Relaxed structures: RhGa4Al

The amount of Fe in RhGa4Al was varied, by putting it in place of one Al atom in cells of 48 and 24 atoms. In each cell the atoms and the lattice relaxed.

RhGa4Al (I4/mcm), relaxed in LDA (GPAW):
{"group": "I4/mcm", "cell": {"a": 6.284, "c": 9.671}, "sites": [["Al", "4c", 0, 0, 0], ["Ga", "16l", 0.1495, 0.3505, 0.3596], ["Rh", "4a", 0, 0, 0.25]]}

RhGa4Al (I4/mcm), relaxed in mBEEF (VASP):
{"group": "I4/mcm", "cell": {"a": 6.318, "c": 9.678}, "sites": [["Al", "4c", 0, 0, 0], ["Ga", "16l", 0.1473, 0.3527, 0.3592], ["Rh", "4a", 0, 0, 0.25]]}

RhGa4Al (I4/mcm), relaxed in HISS (our DFT code):
{"group": "I4/mcm", "cell": {"a": 6.412, "c": 9.513}, "sites": [["Al", "4c", 0, 0, 0], ["Ga", "16l", 0.152, 0.348, 0.358], ["Rh", "4a", 0, 0, 0.25]]}

Fe substituting for Al in RhGa4Al (I4/mcm), 12.5% Fe, spin-polarized, relaxed in r2SCAN (our DFT code):
{"group": "I4/m", "cell": {"a": 8.985, "c": 19.435}, "sites": [["Al", "2b", 0, 0, 0.5], ["Al", "4c", 0, 0.5, 0], ["Al", "4d", 0, 0.5, 0.25], ["Al", "4e", 0, 0, 0.2524], ["Fe", "2a", 0, 0, 0], ["Ga", "16i", 0.0951, 0.7579, 0.0708], ["Ga", "16i", 0.1012, 0.251, 0.3222], ["Ga", "16i", 0.102, 0.251, 0.1817], ["Ga", "16i", 0.104, 0.7499, 0.4295], ["Rh", "4e", 0, 0, 0.1297], ["Rh", "4e", 0, 0, 0.3761], ["Rh", "8g", 0, 0.5, 0.124]]}

Fe substituting for Al in RhGa4Al (I4/mcm), 12.5% Fe, spin-polarized, relaxed in PBEsol (our DFT code):
{"group": "I4/m", "cell": {"a": 8.888, "c": 19.55}, "sites": [["Al", "2b", 0, 0, 0.5], ["Al", "4c", 0, 0.5, 0], ["Al", "4d", 0, 0.5, 0.25], ["Al", "4e", 0, 0, 0.2531], ["Fe", "2a", 0, 0, 0], ["Ga", "16i", 0.0905, 0.7625, 0.0684], ["Ga", "16i", 0.1011, 0.2521, 0.3223], ["Ga", "16i", 0.1013, 0.2512, 0.1827], ["Ga", "16i", 0.1062, 0.7501, 0.4299], ["Rh", "4e", 0, 0, 0.1311], ["Rh", "4e", 0, 0, 0.3763], ["Rh", "8g", 0, 0.5, 0.1235]]}

Fe substituting for Al in RhGa4Al (I4/mcm), 25% Fe, spin-polarized, relaxed in r2SCAN (our DFT code):
{"group": "P4/m", "cell": {"a": 6.309, "c": 9.791}, "sites": [["Al", "1b", 0, 0, 0.5], ["Al", "1c", 0.5, 0.5, 0], ["Al", "1d", 0.5, 0.5, 0.5], ["Fe", "1a", 0, 0, 0], ["Ga", "8l", 0.1449, 0.6615, 0.1401], ["Ga", "8l", 0.1506, 0.3549, 0.3606], ["Rh", "2g", 0, 0, 0.2574], ["Rh", "2h", 0.5, 0.5, 0.2452]]}

Fe substituting for Al in RhGa4Al (I4/mcm), 25% Fe, spin-polarized, relaxed in PBEsol (our DFT code):
{"group": "P4/m", "cell": {"a": 6.23, "c": 9.869}, "sites": [["Al", "1b", 0, 0, 0.5], ["Al", "1c", 0.5, 0.5, 0], ["Al", "1d", 0.5, 0.5, 0.5], ["Fe", "1a", 0, 0, 0], ["Ga", "8l", 0.1431, 0.6659, 0.1365], ["Ga", "8l", 0.1517, 0.3555, 0.3611], ["Rh", "2g", 0, 0, 0.259], ["Rh", "2h", 0.5, 0.5, 0.244]]}

Fe substituting for Al in RhGa4Al (I4/mcm), 25% Fe, spin-polarized, relaxed in LDA (GPAW):
{"group": "P4/m", "cell": {"a": 6.17, "c": 9.828}, "sites": [["Al", "1b", 0, 0, 0.5], ["Al", "1c", 0.5, 0.5, 0], ["Al", "1d", 0.5, 0.5, 0.5], ["Fe", "1a", 0, 0, 0], ["Ga", "8l", 0.1414, 0.6685, 0.1355], ["Ga", "8l", 0.1521, 0.3565, 0.3604], ["Rh", "2g", 0, 0, 0.2605], ["Rh", "2h", 0.5, 0.5, 0.2428]]}

Fe substituting for Al in RhGa4Al (I4/mcm), 25% Fe, spin-polarized, relaxed in HSE06 (our DFT code):
{"group": "P4/m", "cell": {"a": 6.355, "c": 9.762}, "sites": [["Al", "1b", 0, 0, 0.5], ["Al", "1c", 0.5, 0.5, 0], ["Al", "1d", 0.5, 0.5, 0.5], ["Fe", "1a", 0, 0, 0], ["Ga", "8l", 0.1474, 0.6619, 0.1425], ["Ga", "8l", 0.1517, 0.3525, 0.3605], ["Rh", "2g", 0, 0, 0.2579], ["Rh", "2h", 0.5, 0.5, 0.2462]]}

Fe substituting for Al in RhGa4Al (I4/mcm), 25% Fe, spin-polarized, relaxed in HISS (our DFT code):
{"group": "P4/m", "cell": {"a": 6.351, "c": 9.651}, "sites": [["Al", "1b", 0, 0, 0.5], ["Al", "1c", 0.5, 0.5, 0], ["Al", "1d", 0.5, 0.5, 0.5], ["Fe", "1a", 0, 0, 0], ["Ga", "8l", 0.1485, 0.6617, 0.1438], ["Ga", "8l", 0.1513, 0.3522, 0.3599], ["Rh", "2g", 0, 0, 0.258], ["Rh", "2h", 0.5, 0.5, 0.2464]]}
